Relaxed structures from a DFT study of N on C's site at the C core of the basal 30° Shockley partial in SiC (P63mc)

They can include metastable forms and reference structures, such as a clean host or a free molecule. Learned potentials proposed many of the starting structures, and made any amorphous part.

The defect in the dipole's cell (C447NSi448, charge +1), relaxed in r2SCAN:
896
Lattice="19.1785 -20.1684 -0.681 18.2296 20.1684 0.7312 0 0 12.3107" pbc="T T T"
Si 20.818 -2.199 0.132
C 15.391 -0.332 0.087
Si 11.874 0.266 0.053
C 17.271 -17.956 0.191
Si 20.835 -17.332 0.194
C 20.889 -15.442 0.248
C 20.896 -5.353 0.241
Si 19.106 -4.729 0.228
C 19.049 -2.833 0.158
C 24.431 -2.799 0.184
Si 15.49 -2.217 0.189
Si 26.209 -2.137 0.196
C 15.553 -15.433 0.284
Si 19.114 -14.809 0.259
C 19.142 -12.913 0.29
C 24.503 -12.928 0.313
Si 15.586 -12.287 0.323
Si 20.927 -12.289 0.29
C 15.592 -10.4 0.323
C 20.933 -10.398 0.301
Si 17.37 -9.772 0.301
Si 22.715 -9.762 0.322
C 17.361 -7.877 0.283
C 22.706 -7.861 0.316
Si 15.584 -7.261 0.299
Si 20.919 -7.244 0.283
C 15.559 -5.373 0.27
Si 13.784 -4.76 0.318
Si 24.474 -4.696 0.277
C 13.716 -2.864 0.268
C 13.806 -12.901 0.363
C 10.258 -10.386 0.426
C 26.289 -10.404 0.383
Si 12.037 -9.774 0.375
C 12.034 -7.885 0.355
Si 10.256 -7.283 0.412
Si 26.285 -7.211 0.391
C 10.256 -5.387 0.411
C 26.28 -5.299 0.358
Si 10.238 -2.314 0.356
Si 28.071 -9.768 0.45
C 28.067 -7.856 0.476
Si 8.471 -4.789 0.495
Si 29.895 -4.698 0.543
C 8.496 -2.911 0.525
C 31.674 -5.35 0.596
C 29.94 -2.801 0.603
Si 8.664 0.245 0.597
C 3.222 -2.845 0.666
Si 4.996 -2.221 0.651
Si 31.754 -2.191 0.689
C 5.076 -0.328 0.748
C 31.881 -0.296 0.836
Si 3.324 0.313 0.777
Si 35.421 0.322 0.837
Si 30.143 0.345 0.909
C 3.427 2.202 0.873
Si 7.051 2.786 0.937
C 8.854 2.106 0.987
C 30.203 2.244 1.024
Si 33.74 2.846 0.96
C 7.093 4.682 0.995
Si 5.304 5.338 0.964
Si 7.112 7.861 1.04
Si 28.481 2.972 1.141
Si 10.699 5.297 1.122
Si 32.018 5.375 1.068
C 10.691 7.21 1.123
C 28.491 4.829 1.162
Si 26.711 5.421 1.24
C 26.709 7.3 1.231
Si 12.473 7.853 1.205
Si 28.488 7.905 1.171
C 12.465 9.753 1.215
Si 24.926 10.398 1.227
C 24.929 12.282 1.222
Si 12.473 12.923 1.248
C 24.998 2.253 1.315
C 12.498 4.681 1.258
C 23.183 4.754 1.322
Si 16.079 5.35 1.327
Si 21.405 5.373 1.342
C 16.053 7.245 1.283
C 21.385 7.265 1.309
Si 17.829 7.876 1.304
Si 23.154 7.896 1.284
C 17.819 9.765 1.292
C 23.15 9.777 1.265
Si 14.249 10.39 1.261
Si 19.597 10.399 1.292
C 14.254 12.29 1.281
C 19.604 12.292 1.299
Si 17.827 12.915 1.308
Si 23.156 12.907 1.269
C 17.854 14.805 1.339
C 23.174 14.791 1.3
Si 16.081 15.439 1.338
Si 21.408 15.431 1.337
Si 25.074 0.353 1.436
C 14.341 2.189 1.423
C 19.705 2.215 1.428
Si 12.527 2.787 1.356
Si 17.919 2.838 1.427
Si 23.224 2.865 1.371
C 17.866 4.725 1.358
C 16.134 17.334 1.4
Si 17.922 17.964 1.417
C 23.342 -0.297 1.525
Si 19.808 0.321 1.534
C 18.004 19.859 1.495
C 18.057 -0.322 1.574
Si 14.456 0.302 1.603
C 19.932 -17.959 1.719
Si 18.167 -17.328 1.738
C 16.384 -2.846 1.728
C 21.728 -2.822 1.694
Si 18.148 -2.209 1.683
Si 23.501 -2.181 1.688
C 12.663 -0.351 1.696
C 18.216 -15.438 1.792
Si 16.447 -14.805 1.823
Si 21.793 -14.815 1.796
C 21.82 -12.916 1.827
Si 18.253 -12.29 1.833
Si 23.607 -12.293 1.85
C 18.26 -10.4 1.838
Si 20.04 -9.768 1.837
C 14.695 -7.879 1.846
C 20.03 -7.871 1.823
Si 18.249 -7.253 1.816
C 18.223 -5.364 1.779
C 23.581 -5.334 1.818
Si 16.442 -4.74 1.793
Si 21.783 -4.717 1.774
C 27.207 -2.72 1.815
Si 12.832 -2.227 1.815
C 16.472 -12.911 1.853
Si 12.925 -12.275 1.913
C 12.928 -10.394 1.905
C 23.61 -10.396 1.868
Si 14.704 -9.772 1.866
Si 25.394 -9.76 1.913
C 25.388 -7.848 1.919
Si 12.917 -7.27 1.885
Si 23.598 -7.23 1.86
C 12.896 -5.379 1.868
Si 11.12 -4.763 1.949
Si 27.191 -4.654 1.903
C 11.074 -2.837 1.934
Si 9.366 -9.772 1.972
C 9.366 -7.889 1.957
Si 7.588 -7.278 2.021
Si 28.966 -7.223 2.033
C 7.6 -5.399 2.044
C 28.976 -5.318 2.05
Si 5.836 -4.751 2.104
Si 7.664 -2.258 2.122
Si 29.052 -2.159 2.143
Si 32.582 -4.722 2.159
C 5.881 -2.857 2.161
C 32.633 -2.825 2.227
Si 2.348 -2.208 2.216
C 7.829 -0.37 2.196
Si 34.432 -2.201 2.266
C 2.422 -0.313 2.293
Si 0.667 0.32 2.316
Si 6.023 0.289 2.278
Si 27.636 0.551 2.347
C 34.522 -0.305 2.365
Si 32.763 0.33 2.401
C 6.128 2.173 2.444
Si 4.344 2.821 2.429
C 29.275 -0.292 2.454
C 32.846 2.221 2.495
C 4.396 4.712 2.486
Si 9.783 2.728 2.621
Si 31.093 2.862 2.565
C 9.792 4.644 2.625
C 31.126 4.752 2.613
Si 8.001 5.31 2.559
C 8.009 7.221 2.584
C 27.62 2.37 2.704
Si 29.371 5.419 2.693
C 29.377 7.299 2.702
Si 9.793 7.85 2.652
C 9.788 9.754 2.679
Si 11.57 10.393 2.745
Si 25.852 2.918 2.824
C 25.828 4.793 2.797
Si 13.397 5.33 2.799
Si 24.055 5.398 2.844
C 13.376 7.23 2.76
C 18.721 7.255 2.85
C 24.044 7.284 2.82
Si 15.155 7.866 2.81
Si 20.494 7.884 2.846
Si 25.819 7.904 2.776
C 15.145 9.758 2.806
C 20.487 9.771 2.829
C 25.817 9.781 2.758
Si 16.926 10.394 2.829
Si 22.262 10.402 2.809
C 11.57 12.3 2.772
C 16.933 12.291 2.842
C 22.268 12.291 2.811
Si 15.153 12.916 2.83
Si 20.494 12.914 2.839
C 11.609 2.135 2.897
C 22.356 2.23 2.93
C 15.192 4.713 2.867
C 20.528 4.736 2.893
Si 18.747 5.361 2.89
C 15.179 14.808 2.862
C 20.518 14.801 2.87
Si 18.749 15.436 2.888
C 18.797 17.33 2.945
C 26.054 -0.246 2.989
Si 22.446 0.336 3.046
C 17.038 2.206 2.976
Si 15.242 2.826 2.951
Si 20.578 2.848 2.952
C 15.404 -0.334 3.132
C 20.698 -0.311 3.092
Si 17.152 0.312 3.089
C 19.046 -2.834 3.237
Si 20.814 -2.198 3.212
C 17.271 -17.956 3.268
Si 20.836 -17.332 3.27
C 20.889 -15.442 3.325
Si 19.114 -14.809 3.336
C 15.563 -5.376 3.345
C 20.895 -5.353 3.32
Si 19.105 -4.729 3.307
C 13.742 -2.867 3.331
C 24.447 -2.787 3.261
Si 15.493 -2.22 3.259
Si 26.237 -2.117 3.28
Si 11.793 0.26 3.298
C 15.554 -15.433 3.361
C 13.807 -12.901 3.44
C 19.142 -12.913 3.367
C 24.5 -12.924 3.391
Si 15.586 -12.288 3.4
Si 20.927 -12.29 3.368
C 15.593 -10.402 3.399
C 20.932 -10.398 3.379
Si 17.371 -9.773 3.378
Si 22.715 -9.763 3.4
C 12.034 -7.891 3.433
C 17.363 -7.879 3.36
C 22.705 -7.862 3.394
Si 15.586 -7.263 3.376
Si 20.919 -7.244 3.361
C 26.282 -5.299 3.434
Si 13.787 -4.76 3.386
Si 24.479 -4.689 3.354
C 10.257 -10.385 3.503
C 26.289 -10.404 3.461
Si 12.038 -9.775 3.451
Si 28.071 -9.768 3.527
Si 10.255 -7.288 3.485
Si 26.286 -7.211 3.468
C 10.25 -5.414 3.49
C 28.067 -7.856 3.553
Si 8.476 -4.792 3.585
Si 29.894 -4.699 3.625
C 8.477 -2.918 3.645
Si 10.226 -2.313 3.6
C 31.673 -5.35 3.674
C 3.224 -2.844 3.737
C 29.936 -2.803 3.693
Si 5 -2.221 3.72
Si 31.749 -2.187 3.774
C 5.085 -0.327 3.792
Si 3.329 0.313 3.834
Si 8.594 0.266 3.843
C 31.861 -0.292 3.932
Si 35.423 0.322 3.915
C 3.429 2.202 3.947
Si 30.103 0.353 4.004
Si 7.036 2.805 4.023
Si 33.74 2.847 4.038
Si 5.3 5.344 4.042
C 8.813 2.138 4.085
C 30.206 2.242 4.109
C 7.083 4.695 4.074
Si 32.019 5.375 4.146
Si 7.112 7.861 4.117
C 10.22 -0.506 4.159
Si 28.475 2.929 4.228
C 28.487 4.805 4.244
Si 10.701 5.298 4.196
C 10.691 7.211 4.199
Si 28.487 7.907 4.249
C 12.504 4.688 4.33
Si 26.713 5.416 4.318
C 26.71 7.297 4.309
Si 12.474 7.853 4.283
C 12.466 9.753 4.293
C 23.151 9.778 4.342
Si 14.249 10.39 4.339
Si 24.927 10.4 4.304
C 24.931 12.283 4.298
Si 12.472 12.923 4.325
Si 23.158 12.908 4.345
C 24.998 2.263 4.389
Si 12.54 2.799 4.426
Si 23.225 2.866 4.446
C 17.865 4.725 4.437
C 23.182 4.755 4.399
Si 16.077 5.349 4.406
Si 21.405 5.373 4.419
C 16.052 7.245 4.361
C 21.385 7.266 4.386
Si 17.828 7.876 4.382
Si 23.154 7.897 4.361
C 17.819 9.765 4.37
Si 19.597 10.399 4.37
C 14.254 12.291 4.359
C 19.604 12.292 4.377
Si 17.827 12.915 4.386
C 17.854 14.805 4.417
C 23.176 14.793 4.373
Si 16.081 15.438 4.416
Si 21.409 15.431 4.412
Si 25.113 0.37 4.497
C 14.358 2.191 4.495
C 19.704 2.215 4.507
Si 17.917 2.836 4.505
C 16.135 17.334 4.477
Si 17.923 17.964 4.495
C 23.362 -0.288 4.586
Si 19.798 0.321 4.614
C 18.005 19.859 4.574
C 18.041 -0.32 4.655
Si 14.54 0.301 4.663
C 19.935 -17.96 4.797
Si 18.168 -17.329 4.816
C 16.381 -2.842 4.81
C 21.732 -2.819 4.769
Si 18.144 -2.208 4.764
Si 23.506 -2.173 4.761
C 12.849 -0.366 4.751
C 18.217 -15.439 4.87
Si 16.447 -14.805 4.901
Si 21.79 -14.811 4.875
C 16.471 -12.911 4.931
C 21.818 -12.913 4.905
Si 18.253 -12.29 4.911
Si 23.607 -12.293 4.928
C 18.26 -10.401 4.916
C 23.611 -10.396 4.946
Si 14.709 -9.778 4.943
Si 20.04 -9.768 4.915
C 14.706 -7.893 4.923
C 20.03 -7.871 4.901
Si 18.248 -7.253 4.893
Si 23.598 -7.23 4.936
C 12.929 -5.418 4.943
C 18.222 -5.364 4.857
C 23.582 -5.334 4.893
Si 16.44 -4.738 4.87
Si 21.784 -4.716 4.851
C 27.198 -2.731 4.896
Si 12.876 -2.257 4.881
Si 12.925 -12.275 4.99
C 12.929 -10.395 4.983
Si 25.395 -9.759 4.99
C 9.366 -7.888 5.039
C 25.388 -7.847 4.996
Si 12.933 -7.289 4.96
Si 11.158 -4.839 5.016
Si 27.189 -4.657 4.981
C 11.17 -3.008 5.02
Si 9.366 -9.771 5.052
Si 7.588 -7.279 5.1
Si 28.965 -7.225 5.111
C 7.592 -5.405 5.125
C 28.973 -5.321 5.129
Si 5.828 -4.757 5.183
Si 32.583 -4.723 5.236
C 5.847 -2.87 5.243
Si 7.601 -2.249 5.2
Si 29.023 -2.147 5.222
C 32.638 -2.828 5.303
Si 2.356 -2.208 5.294
Si 34.434 -2.2 5.342
C 7.617 -0.358 5.297
C 2.441 -0.313 5.37
C 34.529 -0.305 5.44
Si 0.676 0.318 5.393
Si 5.929 0.305 5.369
C 29.162 -0.261 5.515
Si 32.775 0.331 5.47
C 6.102 2.188 5.524
Si 4.333 2.833 5.509
C 32.85 2.222 5.572
Si 31.097 2.864 5.639
C 4.389 4.72 5.565
Si 8.003 5.312 5.635
Si 9.8 2.743 5.687
C 9.798 4.652 5.702
C 31.128 4.754 5.69
C 8.009 7.221 5.662
Si 9.793 7.849 5.73
C 27.591 2.374 5.778
Si 29.372 5.422 5.763
C 13.374 7.228 5.839
C 29.378 7.3 5.777
C 9.788 9.754 5.756
C 25.817 9.781 5.835
Si 11.57 10.393 5.823
C 11.57 12.3 5.849
C 10.247 -0.516 5.901
Si 25.838 2.929 5.899
C 15.19 4.712 5.948
C 25.822 4.8 5.877
Si 13.395 5.327 5.88
Si 24.052 5.401 5.922
C 18.722 7.255 5.927
C 24.043 7.286 5.898
Si 15.154 7.866 5.888
Si 20.495 7.884 5.923
Si 25.818 7.904 5.853
C 15.144 9.758 5.884
C 20.487 9.771 5.907
Si 16.926 10.394 5.906
Si 22.263 10.402 5.886
C 16.933 12.29 5.92
C 22.27 12.293 5.888
Si 15.153 12.915 5.908
Si 20.496 12.915 5.916
C 15.18 14.807 5.939
C 20.52 14.803 5.947
C 25.947 -0.284 6.046
C 11.639 2.154 5.955
C 22.36 2.23 6.007
Si 15.238 2.825 6.03
Si 20.58 2.848 6.029
C 20.529 4.736 5.97
Si 18.747 5.361 5.967
Si 18.75 15.437 5.965
C 18.801 17.331 6.023
Si 22.458 0.336 6.113
Si 27.59 0.554 6.141
C 17.035 2.206 6.057
C 15.396 -0.33 6.242
C 20.706 -0.311 6.165
Si 11.87 0.269 6.199
Si 17.148 0.313 6.186
C 17.271 -17.956 6.346
Si 20.835 -17.332 6.35
C 19.049 -2.833 6.314
C 24.431 -2.799 6.339
Si 15.494 -2.217 6.347
Si 20.818 -2.199 6.288
C 15.553 -15.433 6.44
C 20.889 -15.442 6.403
Si 19.114 -14.809 6.414
C 19.142 -12.913 6.445
Si 20.926 -12.289 6.446
C 17.362 -7.879 6.439
Si 20.92 -7.244 6.438
C 15.563 -5.375 6.426
C 20.896 -5.353 6.397
Si 19.107 -4.729 6.384
Si 24.473 -4.696 6.433
C 13.742 -2.863 6.431
Si 26.209 -2.137 6.351
C 13.806 -12.901 6.519
C 24.503 -12.927 6.468
Si 15.586 -12.288 6.479
C 15.593 -10.402 6.48
C 20.933 -10.398 6.457
C 26.289 -10.404 6.539
Si 12.038 -9.775 6.53
Si 17.371 -9.773 6.456
Si 22.715 -9.762 6.478
C 12.034 -7.891 6.51
C 22.706 -7.861 6.472
Si 15.585 -7.263 6.452
Si 26.285 -7.211 6.547
C 26.28 -5.299 6.513
Si 13.787 -4.758 6.463
Si 10.248 -2.316 6.492
C 10.257 -10.387 6.582
Si 28.071 -9.768 6.605
C 28.067 -7.856 6.632
Si 10.255 -7.287 6.571
C 10.251 -5.412 6.576
Si 8.479 -4.787 6.649
Si 29.895 -4.698 6.698
C 8.491 -2.908 6.692
Si 8.668 0.251 6.747
C 31.674 -5.35 6.751
C 3.224 -2.845 6.822
C 29.94 -2.801 6.758
Si 5.001 -2.221 6.807
Si 31.754 -2.191 6.844
C 5.077 -0.328 6.905
Si 3.325 0.313 6.933
C 31.881 -0.296 6.991
Si 35.421 0.322 6.992
C 3.427 2.202 7.028
Si 30.143 0.345 7.065
C 8.849 2.114 7.144
Si 7.05 2.789 7.092
Si 33.74 2.846 7.116
Si 5.303 5.339 7.119
C 30.203 2.244 7.18
C 7.091 4.684 7.15
Si 32.018 5.375 7.224
Si 7.112 7.861 7.195
Si 28.481 2.972 7.297
C 28.491 4.829 7.318
Si 10.699 5.297 7.277
C 10.691 7.21 7.279
Si 28.488 7.905 7.327
C 12.498 4.682 7.414
Si 26.711 5.421 7.395
C 16.053 7.245 7.439
C 26.709 7.3 7.386
Si 12.473 7.853 7.361
Si 23.154 7.897 7.439
C 12.465 9.753 7.371
C 17.819 9.765 7.447
C 23.15 9.777 7.421
Si 14.249 10.39 7.417
Si 19.597 10.399 7.447
Si 24.926 10.399 7.382
C 14.254 12.291 7.437
C 24.93 12.282 7.378
Si 12.473 12.923 7.403
Si 23.158 12.907 7.425
C 24.998 2.253 7.47
Si 12.527 2.787 7.508
Si 23.224 2.865 7.527
C 17.866 4.726 7.514
C 23.183 4.754 7.477
Si 16.079 5.35 7.483
Si 21.405 5.373 7.498
C 21.385 7.265 7.464
Si 17.829 7.876 7.459
C 19.604 12.292 7.454
Si 17.827 12.915 7.463
C 17.854 14.805 7.494
C 23.176 14.792 7.456
Si 16.081 15.439 7.493
Si 21.41 15.431 7.492
Si 25.074 0.353 7.592
C 14.341 2.188 7.577
C 19.706 2.216 7.583
Si 17.919 2.838 7.582
C 16.134 17.334 7.555
Si 17.923 17.964 7.572
C 18.058 -0.322 7.73
C 23.342 -0.297 7.681
Si 19.808 0.321 7.69
C 18.004 19.859 7.65
C 21.728 -2.822 7.85
Si 18.151 -2.209 7.842
Si 23.501 -2.181 7.844
C 12.664 -0.353 7.848
Si 14.457 0.301 7.753
C 19.933 -17.959 7.875
Si 18.167 -17.328 7.893
C 18.217 -15.438 7.948
C 18.225 -5.364 7.935
Si 16.444 -4.74 7.945
Si 21.783 -4.717 7.93
C 16.388 -2.847 7.889
Si 16.447 -14.805 7.978
Si 21.793 -14.815 7.952
C 16.472 -12.911 8.009
C 21.82 -12.916 7.983
Si 18.253 -12.29 7.989
Si 23.607 -12.294 8.005
C 18.26 -10.401 7.994
C 23.611 -10.397 8.023
Si 14.704 -9.772 8.021
Si 20.04 -9.768 7.993
C 14.695 -7.879 8.001
C 20.03 -7.871 7.979
Si 12.917 -7.27 8.035
Si 18.249 -7.253 7.971
Si 23.598 -7.23 8.015
C 12.896 -5.379 8.02
C 23.581 -5.334 7.974
C 27.207 -2.72 7.97
Si 12.833 -2.228 7.955
Si 12.925 -12.275 8.068
C 12.928 -10.394 8.061
Si 9.365 -9.773 8.13
Si 25.394 -9.76 8.068
C 9.365 -7.89 8.119
C 25.388 -7.848 8.075
Si 11.12 -4.763 8.091
Si 27.191 -4.654 8.058
C 11.073 -2.835 8.121
Si 7.588 -7.278 8.177
Si 28.966 -7.223 8.188
C 7.6 -5.4 8.2
C 28.976 -5.318 8.206
Si 5.836 -4.752 8.261
Si 32.582 -4.722 8.314
C 5.885 -2.857 8.323
Si 7.668 -2.26 8.271
Si 29.052 -2.159 8.298
C 32.633 -2.825 8.382
Si 2.348 -2.208 8.371
Si 34.432 -2.2 8.421
C 7.834 -0.372 8.353
C 2.422 -0.314 8.449
Si 6.025 0.288 8.433
C 34.522 -0.305 8.52
Si 0.667 0.319 8.471
Si 27.636 0.551 8.502
C 29.275 -0.292 8.609
Si 32.763 0.33 8.556
C 6.129 2.172 8.6
Si 4.344 2.82 8.584
C 4.396 4.712 8.642
C 32.846 2.221 8.65
Si 31.093 2.862 8.721
Si 8.001 5.309 8.713
C 8.009 7.22 8.739
Si 9.781 2.727 8.773
C 9.793 4.642 8.78
C 31.126 4.752 8.769
Si 29.371 5.419 8.849
Si 9.793 7.85 8.807
C 9.788 9.754 8.834
C 27.62 2.37 8.86
C 13.376 7.229 8.916
C 29.377 7.299 8.858
Si 25.819 7.904 8.931
C 25.817 9.781 8.913
Si 11.57 10.393 8.9
C 11.57 12.3 8.927
Si 25.852 2.919 8.979
C 15.191 4.711 9.024
C 20.528 4.736 9.049
C 25.828 4.793 8.953
Si 13.397 5.329 8.955
Si 18.747 5.361 9.045
Si 24.055 5.398 9
C 18.722 7.255 9.005
C 24.044 7.284 8.976
Si 15.155 7.866 8.966
Si 20.494 7.884 9.001
C 15.144 9.758 8.962
C 20.487 9.771 8.985
Si 16.926 10.394 8.984
Si 22.262 10.402 8.964
C 16.932 12.291 8.997
C 22.268 12.291 8.966
Si 15.153 12.916 8.985
Si 20.494 12.914 8.994
C 15.179 14.808 9.017
C 20.518 14.801 9.025
Si 18.749 15.436 9.043
C 26.054 -0.246 9.144
C 11.608 2.131 9.052
C 17.036 2.204 9.131
C 22.356 2.23 9.085
Si 15.24 2.824 9.105
Si 20.578 2.848 9.108
C 18.797 17.33 9.101
C 20.698 -0.311 9.248
Si 17.152 0.311 9.244
Si 22.447 0.336 9.201
C 15.401 -0.337 9.287
C 17.271 -17.956 9.423
Si 20.836 -17.333 9.426
C 19.048 -2.834 9.394
C 24.448 -2.787 9.416
Si 15.495 -2.22 9.414
Si 20.816 -2.198 9.368
Si 26.237 -2.117 9.435
Si 11.797 0.257 9.442
C 15.554 -15.433 9.517
C 20.89 -15.442 9.481
Si 19.114 -14.809 9.491
C 19.142 -12.913 9.523
C 24.501 -12.925 9.546
Si 20.927 -12.29 9.523
C 20.933 -10.398 9.534
Si 17.371 -9.772 9.534
C 17.361 -7.878 9.515
C 22.705 -7.862 9.55
Si 15.585 -7.262 9.529
Si 20.919 -7.244 9.517
C 15.561 -5.374 9.501
C 20.895 -5.353 9.476
Si 13.788 -4.762 9.531
Si 19.106 -4.729 9.463
Si 24.48 -4.689 9.51
C 13.727 -2.87 9.491
C 13.807 -12.901 9.596
Si 15.586 -12.287 9.556
C 15.592 -10.4 9.555
C 26.289 -10.404 9.616
Si 12.038 -9.774 9.606
Si 22.715 -9.763 9.556
C 12.034 -7.886 9.588
Si 10.256 -7.286 9.642
Si 26.286 -7.211 9.623
C 26.283 -5.299 9.589
C 10.258 -10.385 9.66
Si 28.071 -9.768 9.683
C 28.067 -7.856 9.709
C 10.253 -5.393 9.652
Si 8.468 -4.797 9.739
Si 10.22 -2.312 9.732
C 31.673 -5.35 9.83
Si 29.894 -4.699 9.78
C 8.491 -2.923 9.814
C 29.936 -2.803 9.848
C 3.223 -2.844 9.893
Si 4.998 -2.221 9.875
Si 31.749 -2.187 9.929
C 5.086 -0.328 9.949
Si 3.329 0.313 9.99
Si 8.597 0.257 9.996
C 31.861 -0.292 10.087
Si 35.423 0.322 10.07
C 3.43 2.201 10.103
Si 30.103 0.353 10.16
C 8.82 2.128 10.24
Si 7.038 2.8 10.177
Si 33.74 2.847 10.193
C 7.086 4.691 10.23
Si 5.301 5.342 10.197
C 10.228 -0.533 10.32
C 30.206 2.242 10.264
Si 32.019 5.375 10.301
Si 7.112 7.86 10.273
Si 28.475 2.929 10.383
C 28.487 4.805 10.399
Si 10.7 5.297 10.351
C 10.691 7.21 10.355
Si 12.474 7.853 10.438
Si 28.488 7.907 10.405
C 12.465 9.752 10.448
C 24.998 2.263 10.544
C 12.503 4.685 10.485
Si 26.713 5.416 10.473
C 16.052 7.244 10.517
C 21.385 7.265 10.542
C 26.711 7.297 10.464
Si 17.828 7.876 10.537
Si 23.154 7.897 10.516
C 17.818 9.765 10.525
C 23.15 9.777 10.498
Si 14.249 10.39 10.494
Si 19.597 10.398 10.525
Si 24.926 10.399 10.459
C 14.254 12.291 10.514
C 19.604 12.292 10.532
C 24.93 12.283 10.454
Si 12.472 12.923 10.481
Si 17.827 12.915 10.541
Si 23.156 12.907 10.5
C 23.175 14.792 10.528
Si 12.538 2.796 10.581
Si 23.225 2.867 10.601
C 17.864 4.724 10.592
C 23.183 4.755 10.554
Si 16.077 5.348 10.561
Si 21.405 5.373 10.575
C 17.854 14.805 10.572
Si 16.081 15.438 10.571
Si 21.408 15.431 10.567
C 16.134 17.334 10.632
Si 17.923 17.964 10.65
C 23.363 -0.288 10.741
Si 25.114 0.37 10.652
C 14.353 2.184 10.651
C 19.703 2.215 10.662
Si 17.916 2.836 10.661
C 18.005 19.859 10.729
C 18.04 -0.321 10.81
Si 14.54 0.295 10.817
Si 19.798 0.32 10.769
C 21.733 -2.819 10.924
Si 18.145 -2.208 10.919
Si 23.507 -2.173 10.916
C 12.839 -0.381 10.905
C 19.935 -17.96 10.952
Si 18.168 -17.329 10.971
C 18.217 -15.439 11.025
Si 21.79 -14.811 11.03
Si 18.247 -7.253 11.049
C 18.22 -5.363 11.013
C 23.582 -5.334 11.048
Si 16.438 -4.738 11.025
Si 21.785 -4.716 11.006
C 16.378 -2.843 10.966
Si 12.899 -2.252 11.031
Si 16.447 -14.805 11.056
C 16.471 -12.91 11.087
C 21.819 -12.914 11.061
Si 12.925 -12.274 11.145
Si 18.253 -12.29 11.067
Si 23.607 -12.294 11.083
C 12.928 -10.392 11.138
C 18.26 -10.4 11.072
C 23.611 -10.397 11.102
Si 14.707 -9.774 11.099
Si 20.04 -9.768 11.07
Si 25.395 -9.76 11.146
C 14.701 -7.883 11.079
C 20.029 -7.871 11.057
Si 12.926 -7.283 11.115
Si 23.599 -7.23 11.091
C 12.916 -5.392 11.098
Si 27.189 -4.657 11.136
C 27.198 -2.731 11.051
Si 9.366 -9.77 11.207
C 9.366 -7.884 11.194
C 25.389 -7.847 11.152
Si 11.151 -4.846 11.17
N 11.16 -3.01 11.163
Si 7.584 -7.281 11.256
Si 28.965 -7.225 11.266
C 7.589 -5.406 11.28
C 28.973 -5.321 11.284
Si 5.823 -4.758 11.338
Si 32.583 -4.723 11.391
C 5.846 -2.871 11.399
Si 2.354 -2.208 11.449
Si 7.595 -2.249 11.355
Si 29.023 -2.147 11.377
C 32.638 -2.827 11.458
Si 34.434 -2.201 11.498
C 7.621 -0.36 11.452
C 2.44 -0.313 11.525
Si 0.675 0.318 11.548
Si 5.929 0.304 11.524
C 34.529 -0.306 11.595
Si 32.775 0.331 11.625
C 29.162 -0.261 11.67
C 6.104 2.186 11.679
C 32.85 2.222 11.727
Si 4.334 2.832 11.664
C 4.39 4.719 11.72
Si 9.802 2.74 11.842
Si 31.097 2.864 11.795
C 31.128 4.754 11.846
Si 8.004 5.31 11.791
C 8.009 7.22 11.817
C 27.591 2.374 11.933
C 9.799 4.649 11.857
Si 29.373 5.422 11.918
C 29.378 7.3 11.932
Si 9.794 7.849 11.885
C 9.788 9.754 11.912
C 10.262 -0.548 12.044
C 25.823 4.8 12.032
Si 13.394 5.326 12.035
C 13.374 7.227 11.994
Si 15.154 7.865 12.043
Si 25.819 7.905 12.008
C 15.144 9.758 12.039
C 25.818 9.782 11.99
Si 11.57 10.393 11.978
Si 22.262 10.402 12.042
C 11.57 12.3 12.005
C 22.269 12.292 12.043
C 11.638 2.145 12.111
Si 25.838 2.929 12.054
C 15.189 4.71 12.103
C 20.529 4.736 12.126
Si 18.747 5.361 12.122
Si 24.052 5.401 12.077
C 18.722 7.255 12.082
C 24.043 7.286 12.053
Si 20.495 7.884 12.079
C 20.487 9.771 12.062
Si 16.926 10.394 12.062
C 16.932 12.29 12.075
Si 15.153 12.915 12.063
Si 20.495 12.915 12.072
C 15.18 14.807 12.095
C 20.519 14.802 12.103
Si 18.749 15.437 12.12
C 25.948 -0.284 12.201
C 17.034 2.205 12.213
C 22.36 2.23 12.162
Si 15.237 2.823 12.187
Si 20.579 2.847 12.185
C 18.8 17.331 12.178
C 20.706 -0.311 12.32
Si 17.147 0.312 12.342
Si 22.458 0.336 12.268
Si 27.59 0.555 12.296
